Relaxed point defects in Cu3TaTe4 (P-43m)

Each is one defect in a periodic cell, named by the atoms that it adds and removes. Nearby atoms may have rearranged, and its site needn't be the most stable one. Unless it was free, the lattice is the bulk crystal's, which may come from another functional.

One Cu vacancy (Cu23Ta8Te32), relaxed in r2SCAN:
63
Lattice="11.9225 0 0 0 11.9225 0 11.9225 11.9225 11.9225" pbc="T T T"
Cu 2.995 2.962 0.012
Cu 8.928 2.999 0.012
Cu 2.976 8.939 0.001
Cu 8.947 8.945 0.001
Te 7.398 1.442 1.442
Te 4.524 4.519 1.442
Te 7.409 7.421 1.443
Te 4.513 10.462 1.443
Te 13.387 1.484 1.484
Te 10.458 4.477 1.484
Te 13.383 7.407 1.462
Te 10.462 10.477 1.462
Ta 3.001 2.981 2.981
Cu 5.961 2.981 2.981
Ta 8.922 2.981 2.981
Cu 8.928 5.949 2.962
Cu 14.918 5.949 2.999
Ta 2.99 8.942 2.981
Cu 5.961 8.942 2.981
Ta 8.933 8.942 2.981
Cu 11.923 8.942 2.981
Cu 2.995 11.935 2.962
Cu 8.928 11.935 2.999
Te 7.398 4.519 4.519
Te 13.387 4.477 4.477
Te 10.462 7.407 4.499
Te 16.436 7.421 4.518
Te 7.409 10.462 4.518
Te 13.383 10.477 4.499
Te 4.524 13.365 4.519
Te 10.458 13.406 4.477
Cu 8.928 14.884 5.949
Cu 14.918 14.922 5.949
Cu 8.947 8.939 5.961
Cu 14.898 8.945 5.961
Te 7.418 7.414 7.414
Te 13.373 7.411 7.411
Te 10.472 10.473 7.411
Te 16.427 10.469 7.414
Te 13.383 13.385 7.407
Te 19.332 13.366 7.421
Te 10.462 16.422 7.407
Te 16.436 16.44 7.421
Ta 8.949 8.942 8.942
Cu 11.923 8.942 8.942
Ta 14.896 8.942 8.942
Cu 17.884 8.942 8.942
Cu 8.947 11.923 8.945
Cu 14.898 11.923 8.939
Cu 11.923 14.903 8.942
Ta 14.912 14.903 8.942
Cu 17.884 14.903 8.942
Ta 20.856 14.903 8.942
Cu 8.947 17.883 8.939
Cu 14.898 17.883 8.945
Te 13.373 10.473 10.473
Te 19.34 10.469 10.469
Te 16.436 13.366 10.462
Te 22.384 13.385 10.477
Te 13.383 16.422 10.477
Te 19.332 16.44 10.462
Te 10.472 19.333 10.473
Te 16.427 19.337 10.469
